Relaxed structures: CoAl(110) on TiN(001) (rock salt structure)

The metal film is strained to fit the substrate, and the learned potential PET-MAD placed it. DFT then relaxed the substrate's upper half and the film's two nearest planes, with the rest of the film rigid.

The substrate's slab alone (24 N and 24 Ti atoms), relaxed in r2SCAN+rVV10:
48
Lattice="2.9876 5.9753 0 -5.9753 5.9753 0 0 0 26.0225" pbc="T T F"
N 0 0 5.5
N -2.988 2.987 5.5
N 0 2.987 5.5
N -2.988 5.975 5.5
N 0 5.975 5.5
N -2.988 8.963 5.5
Ti -1.494 1.493 5.66
Ti -4.482 4.481 5.66
Ti -1.494 4.481 5.66
Ti 1.494 4.481 5.66
Ti -4.482 7.469 5.66
Ti -1.494 7.469 5.66
Ti 0 0 7.657
N -1.494 1.494 7.657
Ti -2.988 2.988 7.657
Ti 0 2.988 7.657
N -4.481 4.481 7.657
N -1.494 4.481 7.657
N 1.494 4.481 7.657
Ti -2.988 5.975 7.657
Ti 0 5.975 7.657
N -4.481 7.469 7.657
N -1.494 7.469 7.657
Ti -2.988 8.963 7.657
Ti -1.493 1.494 9.738
Ti -4.481 4.481 9.738
Ti -1.493 4.481 9.738
Ti 1.494 4.481 9.738
Ti -4.481 7.469 9.738
Ti -1.493 7.469 9.738
N 0.001 0 9.785
N -2.987 2.988 9.785
N 0 2.988 9.785
N -2.987 5.975 9.785
N 0 5.975 9.785
N -2.987 8.963 9.785
Ti 0.001 0 11.765
Ti -2.987 2.988 11.765
Ti 0.001 2.988 11.765
Ti -2.987 5.975 11.765
Ti 0.001 5.975 11.765
Ti -2.987 8.963 11.765
N -1.493 1.494 11.922
N -4.481 4.482 11.922
N -1.493 4.481 11.922
N 1.494 4.481 11.922
N -4.481 7.469 11.922
N -1.493 7.469 11.922

The strained film alone (20 Al and 20 Co atoms), relaxed in r2SCAN+rVV10:
40
Lattice="2.9876 5.9753 0 -5.9753 5.9753 0 0 0 26.0225" pbc="T T F"
Al -2.725 3.741 14.041
Al -0.335 4.936 14.041
Al 2.055 6.132 14.041
Al -4.517 7.327 14.041
Al -2.127 8.522 14.041
Co -0.634 2.546 14.252
Co 1.757 3.741 14.252
Co -4.816 4.936 14.252
Co -2.426 6.131 14.252
Co -0.036 7.326 14.252
Co 0.263 0.753 16.196
Al -1.829 1.948 16.184
Al 0.561 3.143 16.184
Co -1.53 4.338 16.196
Al -3.621 5.533 16.184
Co 0.86 5.533 16.196
Al -1.231 6.728 16.184
Co -3.323 7.923 16.197
Co -0.932 9.119 16.196
Al -3.024 10.314 16.184
Co -0.634 2.546 18.207
Al -2.725 3.741 18.207
Co 1.756 3.741 18.207
Co -4.817 4.936 18.207
Al -0.335 4.936 18.207
Co -2.427 6.131 18.207
Al 2.055 6.131 18.207
Al -4.518 7.326 18.207
Co -0.037 7.326 18.207
Al -2.128 8.521 18.207
Co 0.262 0.753 20.2
Al -1.829 1.948 20.2
Al 0.561 3.143 20.2
Co -1.53 4.338 20.2
Al -3.622 5.533 20.2
Co 0.86 5.533 20.2
Al -1.232 6.728 20.2
Co -3.323 7.923 20.2
Co -0.933 9.118 20.2
Al -3.024 10.313 20.2
